Relaxed surfaces of Ti4GeSi3 (P21/m)

Miller indices refer to the conventional cell with roughly a = 5.0 Å, b = 3.7 Å, c = 13.2 Å, beta = 90.0°. A slab's termination, or an adsorbate's site, needn't be the most stable one. Unless it was free, the lattice is the bulk crystal's, which may come from another functional.

A (014) slab (10 Ge, 30 Si and 40 Ti atoms), relaxed in r2SCAN:
80
Lattice="5.0179 0 0 -0.0151 19.6357 0 0 0 25.2664" pbc="T T F"
Ge 4.243 2.759 7.192
Si 3.253 7.658 7.264
Si 4.217 12.597 7.275
Si 3.265 17.469 7.251
Ti 3.12 0.344 7.638
Ti 4.41 5.291 7.666
Ti 3.146 10.166 7.677
Ti 4.404 15.098 7.671
Ge 0.698 10.767 7.802
Si 0.697 0.954 7.885
Si 1.836 5.868 7.919
Si 1.831 15.697 7.922
Ti 1.833 3.279 8.094
Ti 0.633 8.169 8.057
Ti 1.831 13.127 8.091
Ti 0.656 18.003 8.084
Ge 4.322 0.04 9.835
Si 3.153 4.932 9.799
Si 4.329 9.86 9.835
Si 3.156 14.743 9.802
Ti 4.38 2.647 9.938
Ti 3.193 7.503 9.915
Ti 4.362 12.44 9.937
Ti 3.146 17.313 9.898
Ti 1.865 0.617 10.425
Ti 0.595 5.478 10.369
Ti 1.888 10.448 10.423
Ti 0.609 15.321 10.401
Si 1.777 3.172 10.6
Ge 0.785 8.07 10.598
Si 1.762 12.996 10.604
Si 0.769 17.89 10.604
Si 3.226 2.224 12.24
Si 3.228 12.034 12.238
Si 4.244 7.145 12.263
Ge 4.23 16.962 12.264
Ti 3.182 4.786 12.368
Ti 4.366 9.718 12.407
Ti 3.139 14.591 12.361
Ti 4.377 19.563 12.435
Ti 0.625 2.786 12.831
Ti 1.864 7.758 12.905
Ti 0.636 12.631 12.859
Ti 1.821 17.562 12.898
Si 1.792 0.489 13.026
Ge 0.773 5.387 13.003
Si 1.775 10.315 13.028
Si 0.759 15.204 13.003
Si 4.233 4.458 14.663
Si 3.241 9.352 14.662
Ge 4.218 14.279 14.668
Si 3.226 19.176 14.666
Ti 3.153 2.096 14.841
Ti 3.115 11.901 14.843
Ti 4.394 7.027 14.865
Ti 4.408 16.87 14.897
Ti 0.638 0.065 15.328
Ti 0.64 9.908 15.329
Ge 0.696 2.673 15.431
Ti 1.857 5.036 15.368
Si 0.674 12.488 15.431
Ti 1.81 14.845 15.351
Si 1.846 7.606 15.465
Si 1.849 17.416 15.467
Ti 4.347 4.346 17.182
Ti 3.172 9.221 17.175
Ti 4.37 14.18 17.21
Ti 3.169 19.069 17.172
Si 3.172 6.651 17.345
Si 3.166 16.481 17.347
Si 4.32 1.759 17.382
Ge 4.305 11.581 17.465
Ti 1.898 2.369 17.629
Ti 0.599 7.25 17.596
Ti 1.857 12.183 17.59
Ti 0.593 17.058 17.6
Si 1.738 4.88 18.015
Si 0.786 9.752 17.991
Si 1.75 14.691 18.002
Ge 0.76 19.59 18.074

A (100) slab (6 Ge, 18 Si and 24 Ti atoms), relaxed in r2SCAN:
48
Lattice="3.6493 0 0 0 13.1332 0 0 0 28.497" pbc="T T F"
Ge 2.737 10.031 7.372
Si 2.737 3.49 7.467
Ti 0.912 11.755 7.536
Ti 0.912 5.177 7.567
Si 2.737 0.244 8.373
Si 2.737 6.817 8.383
Ti 0.912 2.118 8.583
Ti 0.912 8.697 8.629
Ti 2.737 4.5 9.914
Ti 2.737 11.021 9.895
Si 0.912 12.835 9.932
Si 0.912 6.296 9.957
Ge 0.912 2.964 10.991
Si 0.912 9.549 10.998
Ti 2.737 1.096 11.068
Ti 2.737 7.721 11.051
Ti 0.912 5.411 12.393
Ti 0.912 12.024 12.367
Si 2.737 3.583 12.525
Ge 2.737 10.161 12.517
Si 2.737 0.297 13.525
Si 2.737 6.85 13.512
Ti 0.912 2.095 13.577
Ti 0.912 8.647 13.602
Ti 2.737 4.492 14.895
Ti 2.737 11.044 14.92
Si 0.912 6.289 14.985
Si 0.912 12.842 14.972
Ge 0.912 2.978 15.98
Si 0.912 9.556 15.972
Ti 2.737 1.115 16.13
Ti 2.737 7.728 16.104
Ti 0.912 5.418 17.446
Ti 0.912 12.043 17.428
Si 2.737 3.59 17.499
Ge 2.737 10.175 17.506
Si 2.737 6.843 18.54
Si 2.737 0.304 18.565
Ti 0.912 2.118 18.602
Ti 0.912 8.639 18.583
Ti 2.737 4.442 19.868
Ti 2.737 11.021 19.914
Si 0.912 6.322 20.114
Si 0.912 12.895 20.124
Ti 2.737 7.962 20.93
Ti 2.737 1.384 20.961
Si 0.912 9.649 21.03
Ge 0.912 3.108 21.125

A (012) slab (8 Ge, 24 Si and 32 Ti atoms), relaxed in r2SCAN:
64
Lattice="5.0179 0 0 -0.0151 15.025 0 0 0 26.9751" pbc="T T F"
Ti 4.493 1.12 7.642
Si 1.986 1.928 7.679
Ti 4.476 8.634 7.654
Si 1.965 9.476 7.703
Si 4.222 6.2 7.938
Ge 4.251 13.657 7.864
Ti 1.858 7.015 8.58
Ti 1.855 14.487 8.592
Ti 3.162 3.997 8.993
Ti 3.124 11.51 8.987
Ge 0.716 4.726 9.106
Si 0.707 12.244 9.151
Si 3.184 1.557 9.693
Si 3.179 9.073 9.707
Ti 0.611 2.276 10.005
Ti 0.613 9.82 10.04
Ti 4.363 6.937 10.546
Ti 4.372 14.468 10.537
Si 1.786 0.165 10.996
Si 1.766 7.69 11.005
Si 4.289 4.467 11.22
Ge 4.27 11.979 11.236
Ti 1.876 5.224 11.64
Ti 1.833 12.723 11.651
Ti 3.184 2.284 12.129
Ti 3.137 9.787 12.143
Ge 0.763 3.037 12.516
Si 0.746 10.554 12.536
Si 3.232 7.316 12.849
Si 3.215 14.834 12.844
Ti 0.632 0.536 13.235
Ti 0.643 8.085 13.262
Ti 4.36 5.167 13.713
Ti 4.371 12.716 13.74
Si 1.771 5.937 14.127
Si 1.773 13.443 14.131
Si 4.257 2.698 14.439
Ge 4.24 10.216 14.459
Ti 1.866 3.466 14.832
Ti 1.819 10.969 14.846
Ti 3.17 0.529 15.324
Ti 3.126 8.028 15.336
Ge 0.732 1.273 15.739
Si 0.714 8.786 15.755
Si 3.236 5.563 15.971
Si 3.217 13.087 15.98
Ti 0.64 6.315 16.429
Ti 0.616 13.809 16.438
Ti 4.39 3.432 16.935
Ti 4.391 10.976 16.971
Si 1.824 4.179 17.268
Si 1.818 11.695 17.282
Si 4.296 1.008 17.824
Ge 4.287 8.526 17.869
Ti 1.878 1.742 17.988
Ti 1.841 9.255 17.982
Ti 3.145 6.237 18.395
Ti 3.133 13.79 18.383
Si 0.78 7.053 19.037
Ge 0.737 14.621 19.112
Si 3.038 3.777 19.272
Ti 0.527 4.618 19.322
Si 3.016 11.324 19.296
Ti 0.51 12.132 19.333

A (011) slab (6 Ge, 18 Si and 24 Ti atoms), relaxed in r2SCAN:
48
Lattice="5.0179 0 0 -0.0151 13.6308 0 0 0 25.0831" pbc="T T F"
Si 4.356 5.257 7.298
Ti 1.881 5.899 7.757
Si 1.993 0.976 8.004
Ti 4.501 0.212 8.142
Si 3.058 8.221 8.117
Ti 0.569 9.028 8.628
Ge 0.674 3.849 8.694
Ti 3.157 3.266 8.83
Ge 4.329 11.422 8.836
Ti 1.89 12.391 9.402
Ti 4.388 6.439 9.626
Si 1.798 7.233 9.862
Si 3.183 1.041 10.054
Ti 0.61 1.784 10.229
Ti 3.134 9.555 10.385
Si 0.749 10.464 10.654
Si 4.303 4.199 10.881
Ti 1.874 5.009 11.084
Ti 4.362 12.775 11.304
Si 1.755 13.605 11.626
Si 3.232 7.341 11.758
Ti 0.65 8.19 11.943
Ti 3.183 2.289 12.259
Ge 0.767 3.119 12.497
Ge 4.235 10.512 12.586
Ti 1.82 11.342 12.824
Ti 4.353 5.441 13.14
Si 1.77 6.29 13.325
Si 3.247 0.026 13.457
Ti 0.64 0.855 13.779
Ti 3.129 8.622 14
Si 0.7 9.432 14.202
Si 4.254 3.167 14.429
Ti 1.869 4.076 14.698
Ti 4.393 11.846 14.854
Si 1.82 12.589 15.029
Si 3.205 6.398 15.221
Ti 0.614 7.192 15.457
Ti 3.113 1.239 15.681
Ge 0.674 2.209 16.247
Ti 1.846 10.364 16.253
Ge 4.328 9.782 16.39
Ti 4.433 4.603 16.455
Ti 0.502 13.418 16.941
Si 1.945 5.41 16.966
Si 3.01 12.655 17.079
Ti 3.122 7.732 17.327
Si 0.647 8.374 17.786
